Relaxed structures from a DFT study of B on Si's site next to interstitial O in SiC (P63mc)

They can include metastable forms and reference structures, such as a clean host or a free molecule. Learned potentials proposed many of the starting structures, and made any amorphous part.

A periodic cell (BC200OSi199, net moment 1 μB), relaxed in DD-r2SCAN (15.1% exact exchange):
401
Lattice="15.3472 0 0 -7.6736 13.2911 0 0 0 20.0951" pbc="T T T"
Si 9.208 0 -0.002
Si 12.277 0 0
Si 15.346 -0.001 0
Si 1.532 2.657 -0.002
Si 10.741 2.658 -0.001
Si 13.811 2.658 -0.001
Si 9.206 5.315 -0.001
Si 4.604 7.974 -0.002
Si 7.673 7.974 -0.001
Si 3.07 10.633 -0.001
Si 6.138 10.632 0
Si 9.207 10.632 -0.001
Si -4.607 13.29 -0.002
C 9.207 0.001 1.883
C 12.276 0.001 1.884
C 15.345 -0.001 1.885
C 1.529 2.656 1.883
C 4.597 2.654 1.879
C 7.667 2.653 1.878
C 10.74 2.66 1.884
C 13.809 2.658 1.883
C -3.069 5.318 1.877
C -0.001 5.317 1.881
C 3.065 5.316 1.88
C 6.131 5.314 1.878
C 9.203 5.314 1.885
C -4.603 7.975 1.877
C -1.529 7.978 1.875
C 1.537 7.976 1.882
C 4.604 7.973 1.883
C 7.673 7.972 1.884
C -3.069 10.632 1.881
C 0.002 10.634 1.882
C 3.07 10.634 1.883
C 6.138 10.631 1.884
C 9.206 10.63 1.883
C -4.609 13.288 1.883
C -1.538 13.288 1.88
Si -0.005 1.771 2.513
Si 3.062 1.768 2.51
Si 6.13 1.767 2.506
Si 9.204 1.773 2.51
Si 12.274 1.773 2.513
Si -1.535 4.431 2.506
Si 1.531 4.429 2.509
Si 4.595 4.426 2.506
Si 7.661 4.423 2.501
Si 10.744 4.433 2.508
Si -3.062 7.093 2.495
Si 0.003 7.09 2.508
Si 3.069 7.087 2.51
Si 6.137 7.085 2.51
Si 9.21 7.089 2.508
Si -4.604 9.746 2.506
Si -1.532 9.749 2.508
Si 1.536 9.748 2.511
Si 4.604 9.746 2.512
Si 7.673 9.744 2.513
Si -6.143 12.401 2.513
Si -3.073 12.403 2.509
Si -0.001 12.406 2.51
Si 3.068 12.406 2.512
Si 6.136 12.404 2.513
C -0.011 1.771 4.405
C 3.056 1.765 4.4
C 6.122 1.763 4.393
C 9.201 1.776 4.401
C 12.27 1.776 4.403
C -1.534 4.434 4.397
C 1.528 4.427 4.398
C 4.587 4.421 4.393
C 7.646 4.415 4.389
C 10.748 4.441 4.403
C -3.049 7.101 4.374
C 0.008 7.091 4.398
C 3.071 7.086 4.401
C 6.139 7.081 4.401
C 9.22 7.088 4.403
C -4.601 9.746 4.396
C 1.538 9.749 4.402
C 4.604 9.744 4.402
C 7.673 9.738 4.403
C -1.529 9.753 4.398
C -6.146 12.396 4.405
C -3.076 12.401 4.398
C -0.002 12.408 4.401
C 3.067 12.407 4.402
C 6.134 12.403 4.403
Si 9.206 0.003 5.023
Si 12.275 0.003 5.022
Si 4.588 2.649 5.019
Si 7.652 2.641 5.015
Si 1.524 2.655 5.023
Si 10.736 2.667 5.023
Si 13.802 2.665 5.026
Si -3.055 5.342 5
Si 0.001 5.319 5.021
Si 3.059 5.313 5.02
Si 6.113 5.307 5.015
Si 9.18 5.301 4.978
Si -4.575 7.975 5
Si -1.519 7.984 5.018
Si 1.541 7.977 5.023
Si 4.606 7.972 5.023
Si 7.677 7.965 5.023
Si -3.067 10.633 5.021
Si 0.005 10.638 5.023
Si 3.072 10.635 5.023
Si 6.139 10.629 5.022
Si 9.209 10.621 5.026
Si -4.612 13.284 5.022
Si -1.543 13.285 5.02
Si 7.668 13.288 5.024
C 8.97 5.179 6.836
C 9.208 0.006 6.907
C 12.275 0.007 6.906
C 4.576 2.642 6.903
C 7.613 2.6 6.896
C 1.517 2.654 6.906
C 10.724 2.681 6.907
C 13.782 2.691 6.91
C 0.007 5.323 6.905
C 3.046 5.311 6.904
C 6.058 5.293 6.896
C -3.053 5.428 6.889
C -4.5 7.935 6.888
C 7.684 7.947 6.907
C -1.494 7.998 6.904
C 1.549 7.979 6.907
C 4.609 7.972 6.907
C -3.061 10.636 6.904
C 0.011 10.643 6.907
C 3.076 10.637 6.907
C 6.143 10.627 6.906
C 9.222 10.591 6.91
C -4.616 13.278 6.906
C -1.551 13.274 6.904
C 7.667 13.287 6.908
B 11.087 6.402 7.212
Si 1.527 0.882 7.535
Si 4.59 0.873 7.535
Si 7.65 0.857 7.535
Si 10.743 0.899 7.536
Si 13.803 0.902 7.534
Si 3.051 3.539 7.535
Si 6.103 3.524 7.533
Si 9.129 3.461 7.523
Si -0.012 3.553 7.535
Si 12.238 3.618 7.536
Si -1.5 6.235 7.531
Si 1.533 6.206 7.536
Si 4.566 6.197 7.535
Si 7.561 6.176 7.523
Si 9.252 8.79 7.536
Si -3.024 8.875 7.531
Si 0.025 8.876 7.537
Si 3.08 8.865 7.536
Si 6.149 8.855 7.535
Si -4.603 11.505 7.535
Si -1.533 11.516 7.536
Si 1.544 11.526 7.536
Si 4.61 11.522 7.535
Si 7.682 11.503 7.534
O 9.974 5.76 7.685
C 1.533 0.885 9.425
C 4.601 0.883 9.425
C 7.67 0.884 9.426
C 10.744 0.895 9.425
C 13.812 0.892 9.424
C -0.001 3.549 9.426
C 3.064 3.543 9.425
C 6.129 3.539 9.423
C 9.195 3.545 9.411
C 12.275 3.563 9.426
C -1.513 6.211 9.425
C 1.541 6.206 9.427
C 4.601 6.201 9.426
C 7.667 6.192 9.411
C 9.223 8.849 9.426
C -3.052 8.876 9.425
C 0.012 8.868 9.427
C 3.077 8.864 9.426
C 6.147 8.858 9.425
C -4.601 11.517 9.426
C -1.528 11.523 9.427
C 1.541 11.524 9.426
C 4.609 11.522 9.425
C 7.678 11.516 9.424
C 10.791 6.231 9.774
Si -0.001 0 10.044
Si 6.138 0.001 10.049
Si 9.21 0.005 10.046
Si 12.278 0.005 10.045
Si -1.537 2.665 10.043
Si 1.531 2.658 10.047
Si 4.597 2.655 10.047
Si 7.667 2.658 10.047
Si 10.738 2.671 10.04
Si 3.07 5.316 10.049
Si 6.135 5.311 10.047
Si 9.209 5.317 10.05
Si 1.542 7.978 10.048
Si 4.609 7.974 10.046
Si 7.682 7.964 10.04
Si -6.135 10.629 10.043
Si 0.007 10.638 10.048
Si 3.075 10.636 10.047
Si 6.143 10.631 10.045
Si -4.607 13.289 10.047
Si -3.02 5.312 10.087
Si 0.011 5.32 10.05
Si -4.583 8.02 10.087
Si -1.523 7.981 10.05
Si -3.061 10.641 10.05
C -0.001 0 11.929
C 3.069 0 11.931
C 6.139 0.002 11.933
C 9.21 0.003 11.93
C 12.278 0.003 11.93
C -1.534 2.66 11.93
C 1.534 2.658 11.931
C 4.602 2.657 11.931
C 7.67 2.658 11.932
C 10.742 2.664 11.927
C 0.006 5.317 11.936
C 3.07 5.316 11.933
C 6.137 5.314 11.932
C 9.195 5.309 11.948
C -1.53 7.978 11.935
C 1.539 7.976 11.932
C 4.607 7.975 11.93
C 7.678 7.971 11.927
C -6.137 10.633 11.93
C -3.066 10.638 11.936
C 0.003 10.636 11.932
C 3.072 10.635 11.931
C 6.141 10.632 11.93
C -3.046 5.311 11.971
C -4.597 7.998 11.971
Si -0.001 1.771 12.558
Si 3.068 1.771 12.56
Si 6.138 1.772 12.56
Si 9.208 1.776 12.558
Si 12.277 1.776 12.557
Si -1.521 4.426 12.579
Si 1.538 4.43 12.562
Si 4.603 4.43 12.56
Si 7.669 4.428 12.569
Si 10.744 4.434 12.565
Si -3.062 7.093 12.574
Si 0.005 7.09 12.562
Si 3.073 7.089 12.56
Si 6.142 7.087 12.558
Si 9.211 7.088 12.565
Si 1.538 9.749 12.56
Si 4.607 9.747 12.559
Si 7.676 9.745 12.557
Si -4.601 9.762 12.579
Si -1.532 9.751 12.562
Si -6.141 12.405 12.558
Si -3.068 12.408 12.562
Si 0.002 12.408 12.56
Si 3.071 12.407 12.559
Si 6.139 12.405 12.558
C 0 1.771 14.449
C 3.069 1.772 14.45
C 9.208 1.774 14.449
C 12.278 1.774 14.449
C 3.071 7.089 14.45
C 6.14 7.088 14.449
C 1.536 9.748 14.45
C 4.605 9.747 14.449
C 7.675 9.746 14.449
C -6.14 12.406 14.449
C 0.001 12.407 14.45
C 3.07 12.406 14.449
C 6.139 12.405 14.449
C 6.138 1.773 14.451
C -1.527 4.428 14.464
C 1.537 4.43 14.452
C 4.604 4.43 14.451
C 7.67 4.429 14.457
C 10.744 4.431 14.455
C -3.065 7.091 14.461
C 0.002 7.089 14.452
C 9.209 7.089 14.455
C -1.533 9.749 14.452
C -4.603 9.755 14.464
C -3.069 12.407 14.452
Si -0.001 0 15.07
Si 3.069 0 15.071
Si 6.139 0.001 15.071
Si 9.209 0.002 15.07
Si 12.278 0.001 15.07
Si -1.533 2.656 15.075
Si 1.534 2.658 15.071
Si 4.603 2.658 15.071
Si 7.673 2.658 15.073
Si 10.743 2.66 15.071
Si -3.067 5.316 15.074
Si 0.004 5.317 15.076
Si 3.071 5.317 15.071
Si 6.138 5.316 15.073
Si 9.208 5.316 15.073
Si -4.603 7.978 15.074
Si -1.532 7.977 15.075
Si 1.537 7.976 15.071
Si 4.606 7.975 15.07
Si 7.675 7.975 15.071
Si -6.14 10.636 15.075
Si -3.067 10.637 15.076
Si 0.002 10.635 15.071
Si 3.071 10.634 15.07
Si 6.14 10.633 15.07
C -0.001 0 16.955
C 3.068 0 16.955
C 6.139 0 16.955
C 9.209 0.001 16.954
C 12.278 0 16.955
C -1.535 2.657 16.958
C 1.533 2.658 16.955
C 4.603 2.658 16.955
C 7.673 2.657 16.956
C 10.743 2.658 16.956
C -3.069 5.316 16.958
C 0.002 5.317 16.958
C 3.069 5.317 16.955
C 6.137 5.317 16.956
C 9.207 5.316 16.957
C -4.604 7.976 16.958
C -1.532 7.976 16.957
C 1.536 7.976 16.954
C 4.605 7.975 16.954
C 7.673 7.975 16.956
C -6.141 10.634 16.958
C -3.068 10.634 16.958
C 0.001 10.634 16.954
C 3.07 10.634 16.954
C 6.139 10.633 16.955
Si 1.533 0.886 17.583
Si 4.603 0.885 17.582
Si 7.673 0.885 17.583
Si 10.743 0.886 17.583
Si 13.812 0.885 17.584
Si -0.001 3.544 17.584
Si 3.068 3.544 17.582
Si 6.137 3.544 17.582
Si 9.207 3.544 17.583
Si 12.277 3.544 17.584
Si -1.534 6.203 17.583
Si 1.536 6.204 17.584
Si 4.603 6.203 17.583
Si 7.673 6.202 17.583
Si 10.742 6.202 17.584
Si -3.069 8.861 17.583
Si 0.002 8.862 17.582
Si 3.071 8.862 17.582
Si 6.139 8.861 17.583
Si 9.207 8.861 17.584
Si -4.605 11.519 17.584
Si -1.533 11.519 17.584
Si 1.536 11.52 17.582
Si 4.605 11.519 17.583
Si 7.672 11.519 17.584
C 1.533 0.885 19.473
C 4.602 0.884 19.472
C 7.672 0.884 19.472
C 10.742 0.886 19.474
C 13.811 0.885 19.475
C -0.002 3.544 19.474
C 3.066 3.544 19.472
C 6.136 3.543 19.472
C 9.206 3.543 19.474
C 12.276 3.544 19.473
C -1.535 6.203 19.472
C 1.534 6.204 19.473
C 4.602 6.203 19.472
C 7.671 6.202 19.474
C 10.741 6.202 19.473
C -3.069 8.861 19.472
C 0.003 8.863 19.471
C 3.07 8.862 19.473
C 6.138 8.86 19.474
C 9.207 8.86 19.473
C -4.605 11.518 19.474
C -1.534 11.518 19.473
C 1.536 11.52 19.473
C 4.604 11.519 19.474
C 7.672 11.519 19.474
Si 4.6 2.656 20.091
Si 7.671 2.656 20.091
Si -3.07 5.316 20.09
Si -0.001 5.317 20.092
Si 3.067 5.316 20.092
Si 6.135 5.316 20.091
Si -4.605 7.975 20.09
Si -1.532 7.977 20.089
Si 1.536 7.976 20.093
Si -3.069 10.632 20.092
Si 0.001 10.634 20.093
Si -1.536 13.289 20.092

A periodic cell (BC200OSi199, charge -1), relaxed in DD-r2SCAN (15.1% exact exchange):
401
Lattice="15.3472 0 0 -7.6736 13.2911 0 0 0 20.0951" pbc="T T T"
Si 12.296 0.006 0.002
Si -1.524 2.665 0.004
Si 1.543 2.658 0.001
Si 4.613 2.66 0
Si 10.757 2.671 0.002
Si -3.067 5.337 0.013
Si 0.003 5.324 0.001
Si 3.073 5.319 0.001
Si 6.143 5.319 0.004
Si 9.217 5.329 0.009
Si -1.534 7.989 0.002
Si 1.54 7.982 0
Si 4.608 7.978 0.004
Si 7.675 7.976 0.015
Si 6.154 10.634 0.009
Si -7.654 13.284 0.013
Si -4.591 13.285 0.002
Si -4.616 8.009 0.064
Si -6.115 10.606 0.064
C -2.768 10.807 1.762
C 9.244 0.021 1.877
C 12.3 0.007 1.885
C 6.219 0.083 1.86
C -1.524 2.665 1.887
C 1.541 2.656 1.883
C 4.61 2.66 1.883
C 7.699 2.687 1.88
C 10.76 2.674 1.885
C 0.001 5.324 1.883
C 3.068 5.316 1.884
C 6.135 5.313 1.887
C 9.207 5.321 1.888
C -3.072 5.355 1.894
C -1.536 8 1.88
C 1.539 7.979 1.883
C 4.599 7.973 1.887
C 7.652 7.963 1.896
C 3.106 10.641 1.88
C 6.142 10.63 1.888
C 0.112 10.661 1.86
C -7.642 13.27 1.894
C -4.583 13.278 1.88
C 10.678 8.046 1.95
C 9.237 10.541 1.95
Si 0.012 1.759 2.514
Si 3.074 1.762 2.51
Si 6.171 1.813 2.508
Si 9.226 1.79 2.51
Si 12.289 1.779 2.513
Si -1.54 4.448 2.514
Si 1.533 4.43 2.512
Si 4.601 4.429 2.512
Si 7.68 4.442 2.515
Si 10.747 4.449 2.515
Si -0.007 7.098 2.51
Si 3.066 7.087 2.512
Si 6.129 7.083 2.517
Si 9.196 7.09 2.527
Si -3.113 7.158 2.532
Si 4.618 9.747 2.515
Si 7.668 9.736 2.527
Si -1.396 9.778 2.471
Si 1.586 9.755 2.508
Si -6.101 12.333 2.532
Si 0.042 12.429 2.501
Si 3.093 12.412 2.51
Si 6.157 12.399 2.515
Si -2.973 12.51 2.471
B -4.895 9.579 2.698
O -3.661 10.292 2.715
C -0.002 1.766 4.404
C 3.064 1.763 4.399
C 6.137 1.769 4.398
C 9.209 1.773 4.401
C 12.277 1.772 4.404
C -1.541 4.432 4.404
C 1.527 4.426 4.402
C 4.594 4.423 4.403
C 7.659 4.415 4.406
C 10.736 4.43 4.407
C 9.165 7.045 4.417
C -3.093 7.098 4.419
C -0.011 7.089 4.399
C 3.057 7.084 4.403
C 6.117 7.076 4.408
C -4.807 9.63 4.442
C -1.533 9.75 4.356
C 1.53 9.747 4.398
C 4.583 9.742 4.406
C 7.613 9.731 4.417
C -6.143 12.38 4.419
C -3.066 12.405 4.356
C 0.004 12.408 4.392
C 3.07 12.405 4.401
C 6.135 12.4 4.407
Si -3.178 10.57 4.847
Si 9.208 0 5.018
Si 12.278 -0.001 5.023
Si 4.599 2.649 5.019
Si 7.667 2.649 5.023
Si -1.536 2.658 5.021
Si 1.532 2.652 5.02
Si 10.742 2.659 5.023
Si -0.007 5.318 5.02
Si 3.061 5.312 5.022
Si 6.128 5.307 5.025
Si 9.189 5.297 5.03
Si 12.269 5.324 5.023
Si -1.552 7.986 5.006
Si 1.524 7.975 5.019
Si 4.59 7.97 5.025
Si 7.651 7.962 5.03
Si -0.017 10.633 5.01
Si 3.058 10.632 5.023
Si 6.112 10.626 5.03
Si -4.603 13.271 5.006
Si -1.544 13.277 5.01
Si 7.676 13.28 5.023
Si 10.68 7.938 5.054
Si 9.145 10.597 5.054
C -3.101 10.615 6.833
C 7.667 2.649 6.909
C 1.53 2.654 6.906
C 4.598 2.652 6.905
C 10.739 2.655 6.909
C 13.808 2.656 6.908
C -0.007 5.315 6.906
C 3.062 5.313 6.908
C 6.13 5.309 6.911
C 9.198 5.302 6.917
C 12.27 5.312 6.911
C 10.722 7.947 6.935
C -1.545 7.976 6.897
C 1.526 7.973 6.905
C 4.593 7.971 6.911
C 7.658 7.966 6.917
C -0.012 10.63 6.896
C 3.058 10.632 6.909
C 6.121 10.631 6.917
C 9.174 10.629 6.935
C -4.608 13.282 6.897
C -1.544 13.283 6.896
C 1.529 13.288 6.904
C 4.598 13.289 6.909
C 7.666 13.287 6.911
Si 1.532 0.877 7.529
Si 4.596 0.876 7.526
Si 7.663 0.876 7.53
Si 10.737 0.883 7.534
Si 13.808 0.884 7.535
Si -0.004 3.542 7.533
Si 3.064 3.539 7.533
Si 6.132 3.537 7.534
Si 9.201 3.535 7.539
Si 12.274 3.542 7.535
Si -1.544 6.205 7.529
Si 1.527 6.201 7.533
Si 4.597 6.199 7.536
Si 7.665 6.195 7.54
Si 10.733 6.189 7.549
Si -3.09 8.863 7.51
Si -0.013 8.86 7.526
Si 3.059 8.859 7.534
Si 6.128 8.858 7.54
Si 9.194 8.853 7.544
Si -4.613 11.501 7.51
Si -1.57 11.499 7.495
Si 1.52 11.516 7.53
Si 4.592 11.517 7.539
Si 7.657 11.517 7.549
C 1.531 0.882 9.423
C 4.599 0.882 9.42
C 7.667 0.88 9.422
C 10.738 0.884 9.426
C 13.808 0.885 9.428
C -0.003 3.543 9.426
C 3.065 3.542 9.425
C 6.134 3.54 9.426
C 9.203 3.538 9.43
C 12.275 3.541 9.428
C -1.54 6.202 9.423
C 1.53 6.201 9.425
C 4.599 6.2 9.428
C 7.668 6.198 9.432
C 10.737 6.192 9.438
C -3.078 8.859 9.415
C -0.006 8.858 9.42
C 3.063 8.859 9.426
C 6.132 8.859 9.432
C 9.199 8.855 9.435
C -4.61 11.513 9.415
C -1.548 11.511 9.404
C 1.526 11.517 9.422
C 4.596 11.518 9.43
C 7.661 11.519 9.438
Si 12.274 -0.001 10.047
Si 15.343 -0.001 10.049
Si 1.531 2.654 10.044
Si 4.6 2.653 10.043
Si 7.668 2.652 10.045
Si 10.74 2.656 10.047
Si 13.81 2.657 10.047
Si -0.005 5.316 10.044
Si 3.065 5.314 10.045
Si 6.134 5.313 10.048
Si 12.274 5.314 10.049
Si -1.544 7.975 10.039
Si 1.528 7.974 10.043
Si 4.598 7.973 10.048
Si 10.738 7.971 10.044
Si -3.078 10.628 10.036
Si -0.012 10.631 10.034
Si 3.062 10.632 10.045
Si 9.203 10.631 10.044
Si -4.608 13.284 10.039
Si -1.542 13.282 10.034
Si 1.529 13.288 10.043
Si 9.203 5.311 10.052
Si 7.667 7.971 10.051
Si 6.131 10.632 10.052
C -0.001 0.001 11.934
C 9.208 0 11.928
C 12.278 0.001 11.932
C -1.535 2.659 11.933
C 1.533 2.657 11.931
C 4.602 2.657 11.929
C 7.672 2.657 11.93
C 10.743 2.658 11.932
C -3.069 5.316 11.934
C -0.002 5.316 11.931
C 3.067 5.315 11.931
C 6.136 5.315 11.933
C 9.206 5.315 11.936
C -1.538 7.975 11.927
C 1.532 7.974 11.929
C 4.601 7.974 11.933
C 7.67 7.973 11.935
C 10.742 7.974 11.932
C -3.072 10.632 11.925
C -0.004 10.633 11.923
C 3.067 10.633 11.93
C 6.136 10.632 11.936
C 9.207 10.633 11.932
C -4.606 13.289 11.927
C -1.537 13.288 11.923
Si 0 1.772 12.562
Si 3.068 1.77 12.557
Si 6.138 1.77 12.554
Si 9.208 1.772 12.558
Si 12.278 1.773 12.561
Si -1.536 4.431 12.562
Si 1.533 4.43 12.559
Si 4.602 4.429 12.559
Si 7.672 4.43 12.561
Si 10.743 4.431 12.562
Si -3.071 7.089 12.56
Si -0.003 7.089 12.557
Si 3.067 7.088 12.559
Si 6.137 7.088 12.562
Si 9.207 7.089 12.562
Si -4.605 9.747 12.559
Si -1.537 9.747 12.555
Si 1.532 9.747 12.554
Si 4.603 9.746 12.561
Si 7.673 9.746 12.562
Si -6.139 12.404 12.56
Si -3.071 12.403 12.555
Si -0.001 12.405 12.553
Si 3.069 12.405 12.558
Si 6.139 12.405 12.562
C 3.072 1.773 14.449
C 6.142 1.776 14.444
C 9.212 1.776 14.447
C 4.606 4.432 14.45
C 0.001 7.091 14.449
C 3.071 7.09 14.45
C -1.532 9.75 14.447
C 1.539 9.748 14.444
C -3.066 12.407 14.447
C 0.004 12.408 14.443
C 3.074 12.407 14.447
C 0.002 1.773 14.453
C 12.281 1.774 14.451
C -1.533 4.433 14.453
C 1.536 4.431 14.45
C 7.676 4.434 14.451
C 10.746 4.434 14.452
C -3.068 7.092 14.451
C 6.141 7.09 14.452
C 9.211 7.091 14.452
C -4.601 9.749 14.45
C 4.609 9.748 14.451
C 7.677 9.748 14.452
C -6.136 12.406 14.451
C 6.143 12.406 14.452
Si 0.005 -0.001 15.077
Si 3.073 0 15.072
Si 6.144 0.004 15.064
Si 9.214 0.004 15.066
Si 12.283 0.002 15.072
Si -1.532 2.66 15.075
Si 1.538 2.659 15.073
Si 4.607 2.659 15.069
Si 7.677 2.663 15.068
Si 10.747 2.662 15.072
Si -3.068 5.321 15.077
Si 0.002 5.319 15.073
Si 3.071 5.318 15.071
Si 6.141 5.318 15.073
Si 9.212 5.321 15.076
Si -4.602 7.978 15.075
Si -1.533 7.979 15.072
Si 1.537 7.977 15.069
Si 4.607 7.976 15.073
Si 7.676 7.977 15.076
Si -6.135 10.633 15.075
Si -3.065 10.636 15.072
Si 0.006 10.635 15.064
Si 3.075 10.635 15.068
Si 6.145 10.634 15.076
C 6.151 0.011 16.945
C 9.221 0.008 16.947
C 0.015 10.638 16.945
C 0.009 -0.001 16.961
C 3.077 0.001 16.956
C 12.288 0.004 16.955
C -1.529 2.662 16.959
C 1.54 2.66 16.956
C 4.61 2.661 16.953
C 7.682 2.667 16.95
C 10.752 2.666 16.955
C -3.066 5.325 16.961
C 0.004 5.321 16.956
C 3.074 5.319 16.955
C 6.143 5.32 16.956
C 9.216 5.325 16.96
C -4.601 7.981 16.956
C -1.53 7.981 16.956
C 1.54 7.979 16.953
C 4.609 7.977 16.956
C 7.678 7.978 16.959
C -6.132 10.633 16.956
C -3.059 10.639 16.958
C 3.081 10.636 16.95
C 6.15 10.635 16.96
Si 1.543 0.887 17.588
Si 4.613 0.888 17.582
Si 7.688 0.896 17.575
Si 10.756 0.894 17.583
Si 13.824 0.889 17.59
Si 0.007 3.548 17.586
Si 3.075 3.547 17.584
Si 6.146 3.548 17.584
Si 9.218 3.554 17.585
Si 12.285 3.553 17.59
Si -1.53 6.21 17.588
Si 1.539 6.207 17.584
Si 4.609 6.205 17.586
Si 7.678 6.207 17.59
Si 10.748 6.217 17.602
Si -3.069 8.863 17.59
Si 0.006 8.868 17.582
Si 3.076 8.865 17.584
Si 6.145 8.863 17.59
Si 9.213 8.864 17.597
Si -4.602 11.519 17.59
Si -1.514 11.531 17.57
Si 1.551 11.527 17.575
Si 4.617 11.523 17.585
Si 7.689 11.517 17.602
C -1.491 11.544 19.449
C 1.548 0.886 19.475
C 4.618 0.888 19.47
C 7.702 0.905 19.459
C 10.764 0.899 19.471
C 13.831 0.89 19.479
C 3.077 3.547 19.473
C 6.147 3.547 19.473
C 0.009 3.55 19.475
C 9.223 3.558 19.472
C 12.29 3.559 19.479
C -1.528 6.214 19.475
C 1.54 6.208 19.473
C 4.608 6.205 19.475
C 7.676 6.205 19.478
C 10.748 6.228 19.495
C -3.071 8.869 19.478
C 0.008 8.872 19.47
C 3.076 8.867 19.473
C 6.142 8.862 19.478
C 9.206 8.86 19.481
C -4.598 11.514 19.478
C 1.565 11.534 19.459
C 4.623 11.526 19.472
C 7.698 11.511 19.495
Si -3.032 10.655 20.04
Si 6.172 0.025 20.081
Si 9.232 0.014 20.088
Si 7.691 2.673 20.093
Si 0.037 10.649 20.081
Si 3.091 10.641 20.093
